Relaxed structures from a DFT study of a regular Si-O bond near the interface of amorphous SiO2 on amorphous InGaZnO4 (model 2)

They can include metastable forms and reference structures, such as a clean host or a free molecule. Learned potentials proposed many of the starting structures, and made any amorphous part.

A reaction's end (Ga20H2In20O151Si35Zn20), relaxed in r2SCAN:
248
Lattice="11 0 0 0 11 0 0 0 26.7144" pbc="T T T"
O 5.12 3.642 0.001
In 8.527 5.834 0.127
O 3.509 9.151 0.121
O 6.965 1.446 0.204
Zn 9.026 1.116 0.273
O 7.648 3.853 0.433
Zn 10.838 3.417 0.592
O 6.671 6.817 0.695
Zn 5.818 0.147 0.923
O 6.63 9.394 0.901
O 9.636 10.442 0.997
Ga 2.441 10.529 1.011
Zn 2.611 7.595 1.223
O 9.619 7.659 1.21
O 3.899 6.277 1.733
O 4.166 0.07 1.78
O 9.622 2.344 1.777
Zn 2.366 2.647 1.763
O 1.569 0.929 1.917
O 1.433 9.181 1.858
O 0.976 4.141 2.102
O 9.074 5.306 2.171
In 8.375 9.213 2.248
Zn 10.599 0.656 2.415
Zn 10.678 6.521 2.406
In 7.984 3.409 2.582
In 5.703 6.629 2.583
O 1.447 6.858 2.966
O 3.501 3.344 3.087
In 2.795 5.275 3.241
O 6.645 2.026 3.382
O 7.439 7.632 3.444
Ga 4.551 10.276 3.42
O 8.948 10.775 3.543
O 6.745 5.049 3.65
Ga 1.653 8.613 3.651
O 3.557 8.757 3.745
O 6.361 10.195 3.736
In 0.07 3.583 3.855
Ga 8.463 5.967 3.881
Zn 4.857 2.409 4.043
O 0.209 1.591 4.201
Ga 7.386 0.659 4.425
Zn 1.956 0.857 4.363
O 9.151 4.033 4.441
O 4.436 6.246 4.441
O 3.878 0.629 4.496
O 10.026 6.744 4.468
O 0.955 10.033 4.647
Zn 10.111 0.077 5.141
O 1.534 4.651 5.129
Zn 6.881 8.682 5.115
Ga 5.736 5.135 5.344
Ga 3.731 7.717 5.476
O 1.8 7.778 5.566
O 8.662 1.326 5.651
O 4.593 3.628 5.655
O 5.058 9.001 5.994
In 0.245 6.342 6.14
O 6.667 6.722 6.125
O 8.301 9.56 6.112
O 6.196 0.963 6.225
Ga 2.779 3.622 6.155
O 2.349 1.807 6.287
In 9.027 3.229 6.443
O 7.054 4.221 6.423
In 4.343 0.045 6.515
Ga 1.103 9.476 6.485
O 10.991 10.965 6.945
O 9.562 5.3 7.147
O 3.988 6.673 7.054
Zn 7.871 0.378 7.288
Zn 6.134 2.688 7.263
Ga 7.745 5.787 7.336
O 2.709 9.885 7.272
Ga 0.891 1.475 7.44
O 10.885 3.007 7.438
Zn 5.592 7.732 7.51
O 10.872 8.316 7.456
Ga 9.05 8.832 7.586
O 2.804 4.11 7.918
O 8.035 2.255 8.147
O 1.071 6.097 8.202
Ga 2.974 5.95 8.38
O 8.204 7.396 8.368
O 4.44 0.612 8.589
Zn 10.995 4.509 8.67
O 8.379 10.12 8.796
Zn 3.346 2.501 8.882
O 5.404 3.063 9.01
O 1.678 1.426 9.107
O 7.19 5.241 9.082
O 5.427 8.726 9.072
Ga 0.663 7.81 9.242
In 3.553 9.709 9.182
O 2.577 7.747 9.566
Ga 8.606 2.693 9.821
O 4.158 5.743 9.836
Ga 8.712 6.169 9.831
Ga 5.652 4.642 9.932
O 0.501 9.567 10.048
Zn 9.838 10.573 10.027
O 9.97 1.505 10.18
O 9.498 4.379 10.16
O 10.329 7.061 10.252
In 7.047 8.951 10.308
In 5.29 1.34 10.428
Ga 0.702 1.992 10.535
O 3.698 2.631 10.863
O 1.057 3.807 10.859
O 7.359 2.154 11.112
Ga 3.696 7.079 11.15
O 3.498 10.586 11.068
O 7.882 7.123 11.193
O 6.104 10.623 11.326
O 8.741 9.741 11.538
Ga 2.757 3.911 11.679
In 1.574 10.109 11.749
O 5.909 4.738 11.764
Zn 10.595 4.68 11.917
O 5.301 7.861 11.886
O 0.919 1.096 12.114
O 2.987 5.683 12.264
In 9.665 7.945 12.258
O 2.709 8.265 12.298
In 7.646 0.402 12.45
Zn 6.931 3.389 12.683
In 6.688 6.414 12.784
In 4.408 9.648 12.767
O 10.784 6.301 12.87
Zn 1.47 7.048 13.197
O 0.313 9.058 13.32
O 6.196 1.834 13.5
O 2.619 3.407 13.453
O 8.095 4.743 13.529
O 10.362 3.472 13.618
O 8.164 7.589 13.84
O 2.455 10.492 13.811
O 9.01 0.75 13.853
In 0.968 2.102 13.901
O 5.614 10.472 14.21
In 3.467 5.079 14.29
O 5.288 6.213 14.437
Si 1.152 9.855 14.497
Si 9.191 4.109 14.575
Si 5.63 0.99 14.774
O 0.182 0.07 15.009
Si 9.54 0.002 15.149
O 2.179 6.507 15.119
O 4.179 1.537 15.266
O 8.95 9.525 15.335
O 8.309 3.043 15.43
Si 8.176 8.122 15.366
O 4.04 8.237 15.646
Si 5.308 7.23 15.734
O 1.65 2.452 15.756
O 9.865 5.028 15.754
O 6.617 8.133 15.834
O 1.451 8.924 15.778
O 6.625 1.15 16.06
Si 2.533 7.775 16.087
Si 3.174 2.403 16.166
O 3.865 3.986 16.188
O 9.218 0.81 16.503
Si 8.007 1.874 16.497
O 8.916 7.269 16.504
O 5.088 6.22 16.985
Si 9.403 5.852 17.075
Si 4.648 4.742 17.454
O 3.18 1.939 17.705
O 2.56 7.542 17.675
O 5.916 3.876 17.861
O 8.206 5.104 17.868
O 8 2.451 18.005
O 10.544 6.153 18.183
O 0.757 0.763 18.395
Si 7.404 3.857 18.502
O 3.654 4.824 18.697
Si 2.015 1.758 18.805
Si 2.552 7.918 19.25
O 9.83 9.768 19.217
O 1.389 3.176 19.269
Si 10.817 0.048 19.522
O 2.97 9.446 19.561
Si 10.828 6.552 19.736
O 1.087 7.554 19.796
O 2.854 1.067 20.015
O 7.383 3.915 20.11
O 3.597 7.022 20.075
Si 3.8 5.436 20.199
O 9.868 1.156 20.253
O 9.644 7.438 20.435
O 0.136 5.157 20.527
Si 9.218 9.003 20.563
O 0.883 10.512 20.634
Si 2.482 10.605 20.593
Si 1.247 3.973 20.675
O 5.278 5.289 20.774
O 7.608 9.062 20.874
O 2.665 4.681 21.064
Si 6.543 4.497 21.37
O 7.645 0.586 21.73
Si 9.264 0.655 21.68
O 0.926 2.837 21.783
O 9.693 10.042 21.783
Si 7.129 10.069 22.089
O 3.046 10.513 22.089
O 5.527 10.052 22.166
O 5.932 3.313 22.269
O 7.456 5.455 22.255
O 9.807 1.652 22.822
Si 4.354 10.793 22.971
Si 0.303 2.209 23.133
O 4.678 1.339 23.276
O 8.725 7.465 23.311
O 9.775 5.113 23.434
Si 8.35 5.899 23.528
Si 5.336 2.765 23.642
O 7.651 9.769 23.6
O 1.035 0.929 23.839
O 0.439 3.357 24.243
O 4.135 3.643 24.321
O 1.159 5.851 24.278
Si 8.691 8.735 24.31
Si 10.906 4.845 24.538
O 2.916 7.901 24.505
O 4.086 10.246 24.478
O 6.542 2.719 24.738
O 10.107 9.269 24.775
O 7.68 5.619 24.945
H 3.238 0.827 25.205
Si 2.157 6.663 25.243
Si 3.941 8.86 25.315
O 5.421 8.21 25.425
Si 1.007 0.757 25.461
O 3.433 5.741 25.725
O 7.997 8.246 25.719
O 2.618 1.217 25.847
Si 3.862 4.202 25.831
H 2.569 2.56 26.141
O 10.369 4.883 26.083
O 1.215 10.317 26.141
O 10.874 1.652 26.188
Si 6.574 2.959 26.349
O 1.308 7.218 26.504
Si 6.601 8.176 26.516
O 2.555 3.495 26.557
In 10.809 8.889 26.703

A reaction's end (Ga20H2In20O151Si35Zn20), relaxed in r2SCAN:
248
Lattice="11 0 0 0 11 0 0 0 26.7144" pbc="T T T"
In 10.884 8.977 0.01
In 8.444 5.803 0.075
O 3.584 9.162 0.112
O 6.7 1.454 0.219
O 7.538 3.829 0.43
Zn 8.557 1.015 0.548
Zn 10.686 3.495 0.658
O 6.657 6.833 0.705
Zn 5.64 0.029 0.845
O 6.694 9.428 0.828
O 9.627 10.532 0.936
Ga 2.478 10.534 1.071
Zn 2.635 7.591 1.201
O 9.676 7.754 1.264
O 9.486 2.311 1.688
Zn 2.281 2.643 1.666
O 3.898 6.255 1.701
O 1.442 9.164 1.831
O 4.134 0.008 1.886
O 1.603 0.885 2.102
O 0.882 4.15 2.143
O 9.033 5.323 2.111
In 8.41 9.203 2.25
Zn 10.594 0.723 2.374
Zn 10.684 6.498 2.366
In 7.93 3.44 2.603
In 5.68 6.637 2.586
O 1.452 6.843 2.944
O 3.421 3.302 3.044
In 2.785 5.252 3.208
O 6.612 2.034 3.394
O 7.426 7.633 3.435
Ga 4.553 10.233 3.511
O 8.929 10.81 3.495
O 6.731 5.059 3.64
Ga 1.627 8.589 3.639
O 3.535 8.718 3.742
Ga 8.457 5.985 3.85
O 6.367 10.177 3.757
Zn 4.795 2.392 4.001
In 0.092 3.613 3.955
Zn 1.93 0.836 4.21
O 0.158 1.612 4.219
Ga 7.355 0.663 4.424
O 9.125 4.041 4.414
O 4.418 6.231 4.425
O 10.034 6.72 4.44
O 3.855 0.619 4.517
O 0.923 10.018 4.617
Zn 10.091 0.083 5.116
Zn 6.869 8.675 5.124
O 1.547 4.675 5.155
Ga 5.717 5.128 5.335
Ga 3.706 7.702 5.467
O 8.632 1.319 5.644
O 4.575 3.621 5.62
O 1.777 7.777 5.558
O 5.022 9.007 5.976
In 0.228 6.356 6.143
O 6.646 6.723 6.116
O 8.308 9.552 6.089
O 6.171 0.951 6.241
Ga 2.779 3.616 6.164
O 2.352 1.806 6.291
In 8.998 3.226 6.427
O 7.03 4.22 6.418
In 4.287 0.079 6.529
Ga 1.084 9.483 6.463
O 10.969 10.964 6.924
O 3.972 6.662 7.041
O 9.541 5.299 7.128
Zn 7.85 0.372 7.283
Zn 6.12 2.679 7.261
Ga 7.726 5.789 7.327
O 2.68 9.881 7.274
Ga 0.878 1.474 7.411
O 10.873 3.011 7.393
O 10.86 8.314 7.446
Zn 5.564 7.739 7.493
Ga 9.041 8.831 7.576
O 2.805 4.109 7.925
O 8.026 2.255 8.138
O 1.056 6.089 8.196
Ga 2.962 5.949 8.378
O 8.194 7.395 8.358
O 4.411 0.612 8.599
Zn 10.978 4.497 8.647
O 8.364 10.117 8.783
Zn 3.325 2.488 8.881
O 5.397 3.056 9.008
O 1.646 1.428 9.09
O 7.183 5.236 9.072
O 5.413 8.724 9.06
Ga 0.653 7.805 9.23
In 3.536 9.699 9.178
O 2.566 7.734 9.554
Ga 8.591 2.689 9.814
O 4.162 5.747 9.824
Ga 8.705 6.164 9.818
Ga 5.646 4.636 9.924
O 0.493 9.562 10.034
Zn 9.827 10.566 10.014
O 9.491 4.372 10.145
O 9.951 1.498 10.177
O 10.319 7.059 10.242
In 7.034 8.942 10.297
In 5.279 1.335 10.427
Ga 0.683 1.984 10.529
O 3.684 2.618 10.857
O 1.044 3.796 10.856
O 7.349 2.147 11.107
Ga 3.695 7.069 11.141
O 3.489 10.575 11.063
O 7.875 7.116 11.181
O 6.095 10.616 11.315
O 8.731 9.731 11.523
Ga 2.742 3.896 11.672
In 1.565 10.102 11.737
O 5.906 4.729 11.756
Zn 10.582 4.668 11.91
O 5.298 7.853 11.878
O 0.91 1.087 12.106
In 9.661 7.938 12.245
O 2.983 5.669 12.251
O 2.702 8.252 12.284
In 7.638 0.391 12.44
Zn 6.926 3.38 12.68
In 6.69 6.405 12.773
In 4.399 9.636 12.76
O 10.776 6.291 12.857
Zn 1.467 7.025 13.175
O 0.306 9.053 13.301
O 2.616 3.393 13.446
O 6.189 1.824 13.494
O 8.096 4.73 13.523
O 10.36 3.458 13.614
O 9.004 0.727 13.844
O 8.169 7.574 13.833
O 2.453 10.48 13.798
In 0.967 2.088 13.898
O 5.615 10.457 14.196
In 3.477 5.061 14.273
O 5.295 6.197 14.421
Si 1.149 9.842 14.48
Si 9.189 4.094 14.571
Si 5.628 0.972 14.765
O 0.183 0.057 14.998
O 2.181 6.487 15.09
Si 9.541 10.983 15.139
O 4.177 1.513 15.262
O 8.963 9.503 15.332
O 8.304 3.026 15.42
Si 8.182 8.103 15.36
O 4.044 8.22 15.618
Si 5.314 7.217 15.716
O 1.653 2.432 15.754
O 9.864 5.008 15.754
O 6.62 8.121 15.821
O 1.45 8.903 15.754
O 6.626 1.129 16.05
Si 2.536 7.756 16.055
Si 3.177 2.388 16.162
O 3.875 3.968 16.169
O 9.22 0.794 16.491
Si 8.007 1.854 16.485
O 8.913 7.247 16.502
O 5.1 6.204 16.965
Si 9.402 5.831 17.077
Si 4.652 4.728 17.435
O 2.563 7.514 17.639
O 3.195 1.939 17.706
O 5.912 3.858 17.86
O 8.204 5.08 17.867
O 7.999 2.426 17.994
O 10.542 6.129 18.188
O 0.782 0.771 18.425
Si 7.404 3.83 18.496
O 3.64 4.828 18.663
Si 2.05 1.755 18.825
Si 2.569 7.915 19.206
O 1.429 3.17 19.3
O 9.862 9.787 19.259
O 2.997 9.445 19.488
Si 10.867 0.048 19.567
Si 10.852 6.541 19.733
O 1.109 7.547 19.766
O 2.901 1.051 20.021
O 3.625 7.037 20.034
O 7.389 3.868 20.104
Si 3.821 5.452 20.157
O 9.968 1.149 20.366
O 9.677 7.431 20.44
O 0.173 5.155 20.537
Si 9.278 8.998 20.602
O 0.948 10.476 20.643
Si 2.544 10.573 20.57
Si 1.298 3.985 20.695
O 5.311 5.298 20.686
O 7.678 9.1 20.927
O 2.709 4.713 21.06
Si 6.539 4.494 21.335
Si 9.428 0.607 21.805
O 1.024 2.861 21.826
O 9.8 9.981 21.846
O 7.807 0.601 21.885
O 3.125 10.419 22.053
O 7.442 5.479 22.197
O 5.626 10.102 22.185
Si 7.225 10.09 22.163
O 5.894 3.356 22.264
Si 4.399 10.793 22.949
O 10.066 1.517 22.97
O 4.645 1.354 23.192
Si 0.501 2.241 23.218
O 8.75 7.424 23.312
O 9.711 5.052 23.418
Si 8.308 5.873 23.499
Si 5.26 2.779 23.608
O 7.719 9.732 23.672
O 1.412 1.123 23.98
O 1.053 5.983 24.244
O 0.494 3.461 24.257
O 4.027 3.63 24.259
Si 8.761 8.671 24.336
Si 10.861 4.909 24.521
O 2.906 7.981 24.473
O 4.185 10.251 24.469
O 6.433 2.724 24.738
O 10.19 9.166 24.79
O 7.596 5.583 24.895
Si 2.125 6.738 25.183
Si 3.985 8.863 25.297
O 5.459 8.188 25.39
H 3.634 0.625 25.451
Si 1.468 0.955 25.605
O 3.401 5.781 25.572
Si 3.761 4.225 25.75
O 8.053 8.149 25.734
O 3.088 1.17 26.051
O 10.311 4.939 26.069
H 1.721 3.19 26.151
O 1.299 10.47 26.205
Si 6.421 2.99 26.344
O 0.592 2.024 26.399
O 1.331 7.274 26.484
Si 6.63 8.168 26.492
O 2.464 3.675 26.598
O 5.005 3.732 26.676

A reaction's end (Ga20H2In20O151Si35Zn20), relaxed in r2SCAN:
248
Lattice="11 0 0 0 11 0 0 0 26.7144" pbc="T T T"
In 8.4 5.824 0.102
O 3.49 9.046 0.077
In 10.965 9.065 0.084
Zn 9.011 1.218 0.306
O 7.024 1.534 0.287
O 7.28 4.003 0.527
Zn 10.72 3.578 0.652
O 6.684 6.921 0.74
Zn 5.77 0.149 0.772
O 6.756 9.502 0.861
O 9.735 10.582 1.005
Zn 2.632 7.563 1.214
Ga 2.538 10.519 1.157
O 9.692 7.848 1.302
O 3.929 6.264 1.695
Zn 2.335 2.558 1.8
O 1.436 9.169 1.814
O 9.574 2.462 1.858
O 4.209 10.985 1.855
O 1.034 4.09 2.042
O 9.079 5.357 2.111
O 1.61 0.856 2.193
In 8.424 9.281 2.263
Zn 10.658 6.628 2.409
Zn 10.559 0.735 2.49
In 7.871 3.456 2.588
In 5.696 6.673 2.597
O 1.461 6.849 2.945
O 3.557 3.352 2.975
In 2.814 5.258 3.202
O 6.609 2.053 3.441
O 7.445 7.658 3.45
Ga 4.583 10.259 3.504
O 8.937 10.843 3.547
O 6.734 5.085 3.644
Ga 1.632 8.592 3.657
O 3.531 8.756 3.743
In 0.022 3.607 3.793
O 6.384 10.194 3.795
Ga 8.467 6 3.853
Zn 4.809 2.401 4.052
Zn 1.917 0.836 4.314
O 0.16 1.647 4.29
O 9.126 4.097 4.424
O 4.422 6.259 4.424
O 3.864 0.63 4.525
Ga 7.362 0.689 4.454
O 10.034 6.772 4.453
O 0.914 10.016 4.63
O 1.52 4.646 5.083
Zn 6.893 8.685 5.132
Zn 10.073 0.082 5.174
Ga 5.716 5.145 5.337
Ga 3.713 7.719 5.471
O 4.55 3.654 5.622
O 1.782 7.774 5.559
O 8.637 1.348 5.676
O 5.033 9.013 5.983
Ga 2.744 3.627 6.143
In 0.232 6.334 6.13
O 6.647 6.738 6.124
O 8.326 9.575 6.102
O 6.179 0.966 6.26
O 2.347 1.808 6.294
In 9.026 3.257 6.426
O 7.029 4.232 6.415
In 4.311 0.067 6.532
Ga 1.085 9.477 6.476
O 10.98 10.965 6.949
O 3.976 6.671 7.04
O 9.543 5.315 7.14
Zn 7.859 0.399 7.31
Zn 6.14 2.696 7.272
Ga 7.726 5.799 7.328
O 2.689 9.879 7.269
Ga 0.876 1.486 7.423
O 10.874 3.021 7.439
Zn 5.567 7.747 7.502
O 10.862 8.317 7.453
Ga 9.046 8.841 7.586
O 2.786 4.114 7.909
O 8.033 2.284 8.144
O 1.06 6.098 8.19
Ga 2.963 5.951 8.368
O 8.189 7.409 8.365
O 4.411 0.617 8.599
Zn 0.004 4.505 8.687
O 8.365 10.129 8.793
Zn 3.33 2.497 8.863
O 5.392 3.065 9.008
O 1.656 1.425 9.095
O 7.181 5.248 9.074
O 5.407 8.733 9.068
Ga 0.654 7.813 9.229
In 3.53 9.712 9.181
O 2.566 7.746 9.553
Ga 8.595 2.704 9.82
O 4.158 5.752 9.815
Ga 8.705 6.175 9.818
Ga 5.645 4.645 9.922
O 0.496 9.572 10.037
Zn 9.831 10.574 10.021
O 9.95 1.507 10.186
O 9.483 4.387 10.162
O 10.321 7.067 10.241
In 7.033 8.952 10.299
In 5.271 1.341 10.43
Ga 0.686 1.99 10.523
O 3.675 2.628 10.847
O 1.034 3.811 10.835
O 7.346 2.158 11.107
Ga 3.695 7.084 11.128
O 3.49 10.591 11.067
O 7.876 7.126 11.184
O 6.095 10.626 11.319
O 8.731 9.74 11.527
Ga 2.734 3.912 11.652
In 1.564 10.112 11.741
O 5.896 4.74 11.757
Zn 10.57 4.673 11.914
O 5.296 7.861 11.875
O 0.909 1.099 12.104
O 2.977 5.683 12.232
In 9.658 7.948 12.248
O 2.702 8.265 12.28
In 7.644 0.404 12.436
Zn 6.918 3.389 12.674
In 6.689 6.415 12.772
In 4.399 9.645 12.759
O 10.77 6.298 12.856
Zn 1.464 7.03 13.153
O 0.297 9.068 13.298
O 2.606 3.409 13.426
O 6.195 1.829 13.491
O 8.08 4.734 13.531
O 10.343 3.461 13.61
O 8.166 7.582 13.837
O 2.443 10.488 13.803
O 8.995 0.728 13.857
In 0.958 2.101 13.89
In 3.485 5.071 14.247
O 5.608 10.466 14.201
O 5.293 6.21 14.418
Si 1.138 9.85 14.483
Si 9.176 4.096 14.574
Si 5.623 0.983 14.761
O 0.176 0.065 15.012
O 2.174 6.487 15.053
O 4.165 1.531 15.229
Si 9.533 10.987 15.153
O 8.967 9.501 15.348
O 8.3 3.033 15.437
Si 8.172 8.109 15.364
O 4.029 8.223 15.612
O 1.648 2.474 15.735
O 9.856 5.016 15.748
Si 5.308 7.23 15.713
O 1.437 8.899 15.75
O 6.607 8.145 15.813
Si 2.521 7.744 16.03
O 6.605 1.148 16.058
Si 3.177 2.416 16.129
O 3.896 3.985 16.147
O 9.199 0.795 16.504
Si 7.99 1.862 16.501
O 8.879 7.239 16.511
O 5.106 6.218 16.965
Si 9.403 5.832 17.076
Si 4.66 4.739 17.427
O 2.54 7.453 17.604
O 3.188 1.962 17.668
O 5.923 3.886 17.874
O 8.238 5.072 17.905
O 7.982 2.427 18.015
O 10.571 6.147 18.153
O 0.758 0.789 18.376
Si 7.408 3.838 18.528
O 3.635 4.819 18.648
Si 2.031 1.77 18.771
Si 2.584 7.886 19.16
O 9.867 9.775 19.221
O 1.409 3.176 19.267
O 2.99 9.434 19.371
Si 10.861 0.049 19.521
Si 10.868 6.526 19.707
O 1.148 7.503 19.771
O 2.897 1.056 19.946
O 3.668 7.038 19.989
O 7.383 3.881 20.139
Si 3.803 5.444 20.142
O 9.953 1.134 20.335
O 9.707 7.419 20.419
O 0.124 5.129 20.509
Si 2.557 10.565 20.456
Si 9.314 8.983 20.574
O 0.964 10.47 20.571
Si 1.268 3.983 20.664
O 5.256 5.22 20.729
O 7.723 9.039 20.929
O 2.655 4.746 21.03
Si 6.505 4.457 21.38
Si 9.422 0.584 21.776
O 1.012 2.86 21.799
O 9.842 9.97 21.811
O 7.799 0.532 21.869
O 3.191 10.389 21.904
O 7.332 5.516 22.245
O 5.677 9.859 22.235
Si 7.271 10.003 22.182
O 5.911 3.261 22.282
O 10.065 1.501 22.934
Si 4.418 10.591 22.899
O 4.843 1.108 23.229
Si 0.474 2.27 23.195
O 9.58 4.955 23.405
O 8.848 7.398 23.381
Si 8.247 5.887 23.525
Si 5.316 2.606 23.617
O 7.836 9.717 23.681
O 1.394 1.242 24.068
O 3.969 3.353 24.193
O 0.463 3.493 24.235
O 0.886 6.029 24.246
O 3.928 9.899 24.292
Si 8.87 8.672 24.383
Si 10.746 4.899 24.497
O 3.17 7.366 24.712
O 6.456 2.752 24.775
O 7.539 5.653 24.928
O 10.295 9.204 24.851
H 4.245 0.065 25.303
Si 2.007 6.418 25.344
Si 3.985 8.626 25.325
O 5.565 8.293 25.416
Si 1.206 1.326 25.696
Si 3.494 3.613 25.718
O 8.142 8.191 25.781
O 4.581 0.734 25.948
O 2.73 5.019 25.869
O 10.225 4.937 26.052
H 3.807 1.234 26.245
O 10.8 1.89 26.246
O 2.428 2.414 26.273
O 1.573 10.874 26.295
Si 6.39 2.942 26.397
Si 6.713 8.252 26.531
O 1.278 7.197 26.554
O 4.797 3.353 26.68

A reaction's end (Ga20H2In20O151Si35Zn20), relaxed in r2SCAN:
248
Lattice="11 0 0 0 11 0 0 0 26.7144" pbc="T T T"
In 10.856 8.905 0.03
In 8.462 5.849 0.117
O 3.553 9.139 0.132
O 6.904 1.466 0.169
Zn 8.956 1.111 0.288
O 7.491 3.9 0.459
Zn 10.723 3.475 0.646
O 6.632 6.843 0.701
Zn 5.81 0.157 0.946
O 6.674 9.431 0.864
Ga 2.489 10.534 1.028
O 9.634 10.47 0.971
Zn 2.64 7.586 1.22
O 9.631 7.692 1.249
Zn 2.325 2.621 1.588
O 9.526 2.338 1.747
O 3.895 6.236 1.704
O 4.185 0.032 1.826
O 1.456 9.164 1.845
O 1.581 0.89 2.032
O 0.938 4.104 2.097
O 9.054 5.3 2.138
In 8.381 9.21 2.249
Zn 10.56 0.674 2.412
Zn 10.671 6.508 2.401
In 7.918 3.415 2.584
In 5.677 6.625 2.588
O 3.484 3.301 2.928
O 1.447 6.823 2.951
In 2.788 5.223 3.202
O 6.604 1.996 3.359
O 7.427 7.618 3.438
Ga 4.557 10.232 3.457
O 8.938 10.782 3.527
O 6.729 5.039 3.639
Ga 1.643 8.576 3.638
O 3.552 8.713 3.727
O 6.368 10.169 3.741
In 0.068 3.575 3.881
Ga 8.451 5.96 3.863
Zn 4.79 2.381 3.965
Zn 1.929 0.802 4.16
O 0.176 1.587 4.225
Ga 7.356 0.653 4.422
O 9.129 4.021 4.42
O 4.417 6.221 4.423
O 3.844 0.607 4.475
O 10.022 6.717 4.454
O 0.934 10.003 4.617
Zn 10.091 0.07 5.138
O 1.541 4.627 5.115
Zn 6.866 8.665 5.118
Ga 5.713 5.11 5.33
Ga 3.718 7.694 5.464
O 8.629 1.312 5.645
O 4.557 3.608 5.573
O 1.788 7.76 5.554
O 5.027 9.001 5.977
In 0.235 6.33 6.133
O 6.65 6.706 6.112
O 8.293 9.544 6.103
O 6.163 0.941 6.226
Ga 2.773 3.593 6.152
O 2.385 1.776 6.315
In 9.011 3.213 6.428
O 7.023 4.2 6.417
In 4.266 0.087 6.505
Ga 1.089 9.466 6.46
O 10.976 10.948 6.93
O 3.982 6.654 7.041
O 9.543 5.279 7.13
Zn 7.842 0.352 7.279
Zn 6.135 2.656 7.266
Ga 7.724 5.769 7.324
O 2.684 9.869 7.269
Ga 0.891 1.455 7.415
O 10.887 2.993 7.396
O 10.863 8.299 7.442
Zn 5.575 7.733 7.489
Ga 9.042 8.815 7.577
O 2.815 4.1 7.909
O 8.033 2.237 8.138
O 1.061 6.075 8.186
Ga 2.968 5.938 8.371
O 8.197 7.376 8.353
O 4.422 0.598 8.589
Zn 10.978 4.486 8.644
O 8.366 10.101 8.788
Zn 3.329 2.481 8.873
O 5.399 3.044 9.005
O 1.654 1.415 9.097
O 7.183 5.221 9.074
O 5.419 8.701 9.067
Ga 0.656 7.794 9.226
In 3.549 9.688 9.167
O 2.568 7.726 9.55
Ga 8.593 2.679 9.815
O 4.156 5.73 9.827
Ga 8.706 6.153 9.816
Ga 5.645 4.624 9.924
O 0.489 9.549 10.038
Zn 9.828 10.559 10.016
O 9.494 4.362 10.144
O 9.954 1.491 10.181
O 10.324 7.044 10.238
In 7.038 8.935 10.302
In 5.275 1.322 10.424
Ga 0.687 1.98 10.529
O 3.687 2.616 10.853
O 1.05 3.791 10.859
O 7.348 2.141 11.108
Ga 3.697 7.063 11.139
O 3.496 10.568 11.055
O 7.88 7.108 11.18
O 6.097 10.608 11.321
O 8.732 9.727 11.529
Ga 2.75 3.894 11.673
In 1.571 10.098 11.73
O 5.907 4.723 11.757
Zn 10.589 4.668 11.906
O 5.3 7.846 11.882
O 0.916 1.082 12.106
In 9.666 7.933 12.241
O 2.984 5.667 12.256
O 2.706 8.25 12.282
In 7.639 0.39 12.443
Zn 6.929 3.377 12.681
In 6.692 6.4 12.773
In 4.404 9.634 12.758
O 10.781 6.289 12.858
Zn 1.47 7.029 13.179
O 0.313 9.048 13.301
O 2.628 3.389 13.448
O 6.184 1.826 13.5
O 8.102 4.731 13.518
O 10.37 3.463 13.615
O 9.008 0.742 13.839
O 8.171 7.574 13.831
O 2.459 10.479 13.794
In 0.973 2.088 13.895
O 5.611 10.46 14.204
In 3.476 5.063 14.277
O 5.299 6.192 14.428
Si 1.154 9.843 14.477
Si 9.197 4.1 14.569
Si 5.627 0.976 14.774
O 0.185 0.057 14.992
O 2.185 6.493 15.1
Si 9.543 10.992 15.133
O 4.181 1.515 15.289
O 8.951 9.517 15.32
O 8.31 3.034 15.418
Si 8.186 8.109 15.355
O 4.051 8.222 15.621
Si 5.317 7.214 15.721
O 1.65 2.43 15.754
O 9.87 5.017 15.753
O 6.628 8.113 15.827
O 1.457 8.911 15.756
O 6.634 1.133 16.052
Si 2.542 7.764 16.061
Si 3.171 2.393 16.174
O 3.862 3.976 16.182
O 9.229 0.803 16.487
Si 8.014 1.862 16.483
O 8.938 7.267 16.495
O 5.093 6.208 16.974
Si 9.406 5.845 17.072
Si 4.647 4.732 17.445
O 2.57 7.537 17.649
O 3.174 1.962 17.724
O 8.191 5.1 17.842
O 5.91 3.858 17.855
O 8.008 2.442 17.99
O 10.53 6.136 18.204
O 0.762 0.798 18.447
Si 7.405 3.846 18.481
O 3.652 4.829 18.689
Si 2.034 1.776 18.848
Si 2.568 7.93 19.218
O 1.414 3.186 19.339
O 9.84 9.817 19.277
O 2.992 9.459 19.518
Si 10.85 0.074 19.588
Si 10.843 6.564 19.744
O 1.103 7.567 19.768
O 2.887 1.068 20.039
O 3.62 7.046 20.047
O 7.4 3.903 20.088
Si 3.826 5.463 20.179
O 9.95 1.177 20.388
O 9.671 7.46 20.452
O 0.17 5.186 20.56
Si 9.261 9.025 20.619
Si 2.53 10.592 20.591
Si 1.288 4.013 20.727
O 5.314 5.316 20.723
O 0.933 10.496 20.659
O 7.658 9.116 20.944
O 2.709 4.728 21.083
Si 6.554 4.499 21.334
Si 9.391 0.638 21.82
O 7.771 0.614 21.899
O 0.998 2.908 21.879
O 9.779 10.015 21.862
O 3.105 10.456 22.079
O 5.923 3.328 22.231
O 7.468 5.45 22.223
O 5.597 10.102 22.234
Si 7.197 10.099 22.182
O 10.008 1.574 22.983
Si 4.374 10.812 22.992
O 4.652 1.37 23.231
Si 0.463 2.252 23.248
O 8.751 7.418 23.322
O 9.755 5.047 23.43
Si 8.338 5.861 23.518
Si 5.298 2.793 23.596
O 7.708 9.734 23.68
O 1.327 1.09 23.997
O 4.07 3.672 24.223
O 0.533 3.446 24.342
O 1.105 5.949 24.264
Si 8.741 8.668 24.346
O 2.917 7.971 24.488
O 4.116 10.294 24.511
Si 10.885 4.916 24.554
O 6.473 2.768 24.725
O 10.167 9.165 24.804
O 7.649 5.575 24.922
Si 2.162 6.723 25.211
Si 3.967 8.888 25.315
O 5.452 8.24 25.392
H 3.413 0.779 25.536
Si 1.202 0.844 25.615
O 3.455 5.782 25.61
H 1.724 3.4 25.738
Si 3.784 4.213 25.728
O 8.028 8.159 25.743
O 10.328 4.94 26.092
O 2.793 1.174 26.177
O 1.247 10.342 26.166
O 0.044 1.739 26.298
Si 6.466 2.977 26.343
O 2.379 3.649 26.422
O 1.34 7.23 26.504
Si 6.607 8.193 26.509
O 4.962 3.591 26.669
